Relaxed structures: CuInSiSe4

In CuInSiSe4, one Si atom in 5 was replaced by B, Al or Ga. All runs used one cell of 35 atoms, in which the atoms and the lattice relaxed.

CuInSiSe4 (I-4), relaxed in r2SCAN+D4:
{"group": "I-4", "cell": {"a": 5.791, "c": 10.329}, "sites": [["Cu", "2a", 0, 0, 0], ["In", "2b", 0, 0, 0.5], ["Se", "8g", 0.227, 0.7566, 0.8602], ["Si", "2d", 0, 0.5, 0.75]]}

CuInSiSe4 (I-4), relaxed in HSE06:
{"group": "I-4", "cell": {"a": 5.879, "c": 10.349}, "sites": [["Cu", "2a", 0, 0, 0], ["In", "2b", 0, 0, 0.5], ["Se", "8g", 0.2257, 0.7485, 0.8609], ["Si", "2d", 0, 0.5, 0.75]]}

B substituting for Si in CuInSiSe4 (I-4), 1 in 5, relaxed in r2SCAN:
{"group": "I-4", "cell": {"a": 13.038, "c": 10.23}, "sites": [["B", "2a", 0, 0, 0], ["Cu", "2c", 0, 0.5, 0.25], ["Cu", "8g", 0.0979, 0.1962, 0.7562], ["In", "2d", 0, 0.5, 0.75], ["In", "8g", 0.0994, 0.1945, 0.2414], ["Se", "8g", 0.0333, 0.8659, 0.8988], ["Se", "8g", 0.0462, 0.3366, 0.6146], ["Se", "8g", 0.0537, 0.3611, 0.1094], ["Se", "8g", 0.0601, 0.8474, 0.3882], ["Se", "8g", 0.2422, 0.2538, 0.8866], ["Si", "8g", 0.1001, 0.7012, 0.501]]}

B substituting for Si in CuInSiSe4 (I-4), 1 in 5, relaxed in PBEsol:
{"group": "I-4", "cell": {"a": 12.849, "c": 10.176}, "sites": [["B", "2c", 0, 0.5, 0.25], ["Cu", "2b", 0, 0, 0.5], ["Cu", "8g", 0.0983, 0.3034, 0.0055], ["In", "2a", 0, 0, 0], ["In", "8g", 0.0997, 0.3053, 0.4917], ["Se", "8g", 0.0328, 0.6368, 0.1511], ["Se", "8g", 0.0495, 0.1389, 0.3572], ["Se", "8g", 0.0502, 0.1635, 0.8625], ["Se", "8g", 0.0599, 0.6485, 0.6403], ["Se", "8g", 0.2423, 0.2506, 0.139], ["Si", "8g", 0.1002, 0.7988, 0.751]]}

B substituting for Si in CuInSiSe4 (I-4), 1 in 5, relaxed in HSE06:
{"group": "I-4", "cell": {"a": 13.129, "c": 10.214}, "sites": [["B", "2d", 0, 0.5, 0.75], ["Cu", "2a", 0, 0, 0], ["Cu", "8g", 0.0981, 0.6964, 0.5061], ["In", "2b", 0, 0, 0.5], ["In", "8g", 0.0989, 0.695, 0.9917], ["Se", "8g", 0.034, 0.3687, 0.6477], ["Se", "8g", 0.0441, 0.838, 0.3641], ["Se", "8g", 0.0554, 0.8596, 0.8587], ["Se", "8g", 0.0593, 0.3454, 0.1387], ["Se", "8g", 0.2436, 0.7556, 0.6366], ["Si", "8g", 0.1004, 0.201, 0.2512]]}

Al substituting for Si in CuInSiSe4 (I-4), 1 in 5, relaxed in r2SCAN:
{"group": "I-4", "cell": {"a": 13.007, "c": 10.451}, "sites": [["Al", "2d", 0, 0.5, 0.75], ["Cu", "2a", 0, 0, 0], ["Cu", "8g", 0.0984, 0.7033, 0.4969], ["In", "2b", 0, 0, 0.5], ["In", "8g", 0.1024, 0.6966, 0.0022], ["Se", "8g", 0.0405, 0.3468, 0.6339], ["Se", "8g", 0.0473, 0.8421, 0.3563], ["Se", "8g", 0.0533, 0.8589, 0.8655], ["Se", "8g", 0.0618, 0.346, 0.1388], ["Se", "8g", 0.2368, 0.7525, 0.6401], ["Si", "8g", 0.101, 0.1984, 0.248]]}

Al substituting for Si in CuInSiSe4 (I-4), 1 in 5, relaxed in PBEsol:
{"group": "I-4", "cell": {"a": 12.76, "c": 10.453}, "sites": [["Al", "2d", 0, 0.5, 0.75], ["Cu", "2b", 0, 0, 0.5], ["Cu", "8g", 0.0989, 0.7035, 0.003], ["In", "2a", 0, 0, 0], ["In", "8g", 0.1024, 0.6966, 0.4982], ["Se", "8g", 0.0407, 0.3415, 0.8632], ["Se", "8g", 0.0484, 0.8588, 0.6372], ["Se", "8g", 0.0524, 0.8421, 0.1458], ["Se", "8g", 0.0619, 0.3507, 0.3591], ["Se", "8g", 0.2371, 0.7477, 0.8577], ["Si", "8g", 0.1009, 0.1984, 0.2518]]}

Al substituting for Si in CuInSiSe4 (I-4), 1 in 5, relaxed in HSE06:
{"group": "I-4", "cell": {"a": 13.088, "c": 10.447}, "sites": [["Al", "2d", 0, 0.5, 0.75], ["Cu", "2a", 0, 0, 0], ["Cu", "8g", 0.0983, 0.703, 0.4969], ["In", "2b", 0, 0, 0.5], ["In", "8g", 0.1026, 0.697, 0.0024], ["Se", "8g", 0.0417, 0.3486, 0.6336], ["Se", "8g", 0.0451, 0.8431, 0.3562], ["Se", "8g", 0.055, 0.8577, 0.8652], ["Se", "8g", 0.0603, 0.3442, 0.1393], ["Se", "8g", 0.2379, 0.7539, 0.641], ["Si", "8g", 0.1012, 0.1984, 0.2478]]}

Ga substituting for Si in CuInSiSe4 (I-4), 1 in 5, relaxed in r2SCAN:
{"group": "I-4", "cell": {"a": 12.983, "c": 10.488}, "sites": [["Cu", "2b", 0, 0, 0.5], ["Cu", "8g", 0.0979, 0.2968, 0.9964], ["Ga", "2c", 0, 0.5, 0.25], ["In", "2a", 0, 0, 0], ["In", "8g", 0.1024, 0.3033, 0.503], ["Se", "8g", 0.0409, 0.6546, 0.1329], ["Se", "8g", 0.0472, 0.1578, 0.8561], ["Se", "8g", 0.0528, 0.1414, 0.3656], ["Se", "8g", 0.062, 0.6539, 0.6394], ["Se", "8g", 0.2364, 0.2481, 0.1401], ["Si", "8g", 0.1014, 0.8019, 0.7479]]}

Ga substituting for Si in CuInSiSe4 (I-4), 1 in 5, relaxed in PBEsol:
{"group": "I-4", "cell": {"a": 12.764, "c": 10.46}, "sites": [["Cu", "2b", 0, 0, 0.5], ["Cu", "8g", 0.0984, 0.7035, 0.0039], ["Ga", "2d", 0, 0.5, 0.75], ["In", "2a", 0, 0, 0], ["In", "8g", 0.1025, 0.6968, 0.4968], ["Se", "8g", 0.041, 0.3409, 0.8648], ["Se", "8g", 0.0481, 0.8583, 0.6367], ["Se", "8g", 0.052, 0.8424, 0.1461], ["Se", "8g", 0.0623, 0.3503, 0.3584], ["Se", "8g", 0.2363, 0.7473, 0.8579], ["Si", "8g", 0.1014, 0.1979, 0.2519]]}

Ga substituting for Si in CuInSiSe4 (I-4), 1 in 5, relaxed in r2SCAN+D4:
{"group": "I-4", "cell": {"a": 12.864, "c": 10.477}, "sites": [["Cu", "2c", 0, 0.5, 0.25], ["Cu", "8g", 0.0982, 0.2033, 0.7463], ["Ga", "2a", 0, 0, 0], ["In", "2d", 0, 0.5, 0.75], ["In", "8g", 0.1023, 0.1967, 0.2529], ["Se", "8g", 0.0411, 0.8437, 0.884], ["Se", "8g", 0.0489, 0.3426, 0.6052], ["Se", "8g", 0.0511, 0.3583, 0.1145], ["Se", "8g", 0.0617, 0.8477, 0.3903], ["Se", "8g", 0.2368, 0.2502, 0.891], ["Si", "8g", 0.1015, 0.6981, 0.498]]}
